Relaxed structures: Ni6Zn2C

In Ni6Zn2C, every Zn atom was replaced by Cu or In. Each began in the structure of Ni6Zn2C, and the atoms and the lattice relaxed within its symmetry.

Ni6Zn2C (Fm-3m), relaxed in LDA (VASP):
{"group": "Fm-3m", "cell": {"a": 7.138}, "sites": [["C", "4a", 0, 0, 0], ["Ni", "24e", 0, 0, 0.2574], ["Zn", "8c", 0.25, 0.25, 0.25]]}

Ni6Zn2C (Fm-3m), relaxed in MS-PBEl (VASP):
{"group": "Fm-3m", "cell": {"a": 7.24}, "sites": [["C", "4a", 0, 0, 0], ["Ni", "24e", 0, 0, 0.2576], ["Zn", "8c", 0.25, 0.25, 0.25]]}

Ni6Zn2C (Fm-3m), relaxed in revTPSS (VASP):
{"group": "Fm-3m", "cell": {"a": 7.193}, "sites": [["C", "4a", 0, 0, 0], ["Ni", "24e", 0, 0, 0.2578], ["Zn", "8c", 0.25, 0.25, 0.25]]}

Ni6Zn2C (Fm-3m), relaxed in HSEsol (our DFT code):
{"group": "Fm-3m", "cell": {"a": 7.163}, "sites": [["C", "4a", 0, 0, 0], ["Ni", "24e", 0, 0, 0.2554], ["Zn", "8c", 0.25, 0.25, 0.25]]}

Ni6Zn2C (Fm-3m), relaxed in HSE06 (our DFT code):
{"group": "Fm-3m", "cell": {"a": 7.24}, "sites": [["C", "4a", 0, 0, 0], ["Ni", "24e", 0, 0, 0.2548], ["Zn", "8c", 0.25, 0.25, 0.25]]}

Ni6Cu2C (Fm-3m), relaxed in PBEsol (our DFT code):
{"group": "Fm-3m", "cell": {"a": 7.15}, "sites": [["C", "4a", 0, 0, 0], ["Cu", "8c", 0.25, 0.25, 0.25], ["Ni", "24e", 0, 0, 0.2577]]}

Ni6Cu2C (Fm-3m), relaxed in LDA (VASP):
{"group": "Fm-3m", "cell": {"a": 7.082}, "sites": [["C", "4a", 0, 0, 0], ["Cu", "8c", 0.25, 0.25, 0.25], ["Ni", "24e", 0, 0, 0.2584]]}

Ni6Cu2C (Fm-3m), relaxed in MS-PBEl (VASP):
{"group": "Fm-3m", "cell": {"a": 7.179}, "sites": [["C", "4a", 0, 0, 0], ["Cu", "8c", 0.25, 0.25, 0.25], ["Ni", "24e", 0, 0, 0.2587]]}

Ni6Cu2C (Fm-3m), relaxed in revTPSS (VASP):
{"group": "Fm-3m", "cell": {"a": 7.145}, "sites": [["C", "4a", 0, 0, 0], ["Cu", "8c", 0.25, 0.25, 0.25], ["Ni", "24e", 0, 0, 0.2587]]}

Ni6Cu2C (Fm-3m), relaxed in HSEsol (our DFT code):
{"group": "Fm-3m", "cell": {"a": 7.11}, "sites": [["C", "4a", 0, 0, 0], ["Cu", "8c", 0.25, 0.25, 0.25], ["Ni", "24e", 0, 0, 0.2567]]}

Ni6Cu2C (Fm-3m), relaxed in HSE06 (our DFT code):
{"group": "Fm-3m", "cell": {"a": 7.189}, "sites": [["C", "4a", 0, 0, 0], ["Cu", "8c", 0.25, 0.25, 0.25], ["Ni", "24e", 0, 0, 0.2562]]}

Ni6In2C (Fm-3m), relaxed in LDA (VASP):
{"group": "Fm-3m", "cell": {"a": 7.419}, "sites": [["C", "4a", 0, 0, 0], ["In", "8c", 0.25, 0.25, 0.25], ["Ni", "24e", 0, 0, 0.2534]]}

Ni6In2C (Fm-3m), relaxed in MS-PBEl (VASP):
{"group": "Fm-3m", "cell": {"a": 7.525}, "sites": [["C", "4a", 0, 0, 0], ["In", "8c", 0.25, 0.25, 0.25], ["Ni", "24e", 0, 0, 0.2534]]}

Ni6In2C (Fm-3m), relaxed in revTPSS (VASP):
{"group": "Fm-3m", "cell": {"a": 7.482}, "sites": [["C", "4a", 0, 0, 0], ["In", "8c", 0.25, 0.25, 0.25], ["Ni", "24e", 0, 0, 0.2543]]}

Ni6In2C (Fm-3m), relaxed in HSEsol (our DFT code):
{"group": "Fm-3m", "cell": {"a": 7.441}, "sites": [["C", "4a", 0, 0, 0], ["In", "8c", 0.25, 0.25, 0.25], ["Ni", "24e", 0, 0, 0.2509]]}

Ni6In2C (Fm-3m), relaxed in HSE06 (our DFT code):
{"group": "Fm-3m", "cell": {"a": 7.522}, "sites": [["C", "4a", 0, 0, 0], ["In", "8c", 0.25, 0.25, 0.25], ["Ni", "24e", 0, 0, 0.2501]]}

Ni6Cu2C (Fm-3m), held on the lattice of Ni6Zn2C, relaxed in r2SCAN (our DFT code):
{"group": "Fm-3m", "cell": {"a": 7.226}, "sites": [["C", "4a", 0, 0, 0], ["Cu", "8c", 0.25, 0.25, 0.25], ["Ni", "24e", 0, 0, 0.2572]]}

Ni6Cu2C (Fm-3m), held on the lattice of Ni6Zn2C, relaxed in PBEsol (our DFT code):
{"group": "Fm-3m", "cell": {"a": 7.206}, "sites": [["C", "4a", 0, 0, 0], ["Cu", "8c", 0.25, 0.25, 0.25], ["Ni", "24e", 0, 0, 0.2572]]}

Ni6Cu2C (Fm-3m), held on the lattice of Ni6Zn2C, relaxed in LDA (VASP):
{"group": "Fm-3m", "cell": {"a": 7.138}, "sites": [["C", "4a", 0, 0, 0], ["Cu", "8c", 0.25, 0.25, 0.25], ["Ni", "24e", 0, 0, 0.2579]]}

Ni6Cu2C (Fm-3m), held on the lattice of Ni6Zn2C, relaxed in MS-PBEl (VASP):
{"group": "Fm-3m", "cell": {"a": 7.24}, "sites": [["C", "4a", 0, 0, 0], ["Cu", "8c", 0.25, 0.25, 0.25], ["Ni", "24e", 0, 0, 0.2581]]}

Ni6Cu2C (Fm-3m), held on the lattice of Ni6Zn2C, relaxed in revTPSS (VASP):
{"group": "Fm-3m", "cell": {"a": 7.193}, "sites": [["C", "4a", 0, 0, 0], ["Cu", "8c", 0.25, 0.25, 0.25], ["Ni", "24e", 0, 0, 0.2583]]}

Ni6Cu2C (Fm-3m), held on the lattice of Ni6Zn2C, relaxed in HSEsol (our DFT code):
{"group": "Fm-3m", "cell": {"a": 7.163}, "sites": [["C", "4a", 0, 0, 0], ["Cu", "8c", 0.25, 0.25, 0.25], ["Ni", "24e", 0, 0, 0.2562]]}

Ni6Cu2C (Fm-3m), held on the lattice of Ni6Zn2C, relaxed in HSE06 (our DFT code):
{"group": "Fm-3m", "cell": {"a": 7.24}, "sites": [["C", "4a", 0, 0, 0], ["Cu", "8c", 0.25, 0.25, 0.25], ["Ni", "24e", 0, 0, 0.2556]]}
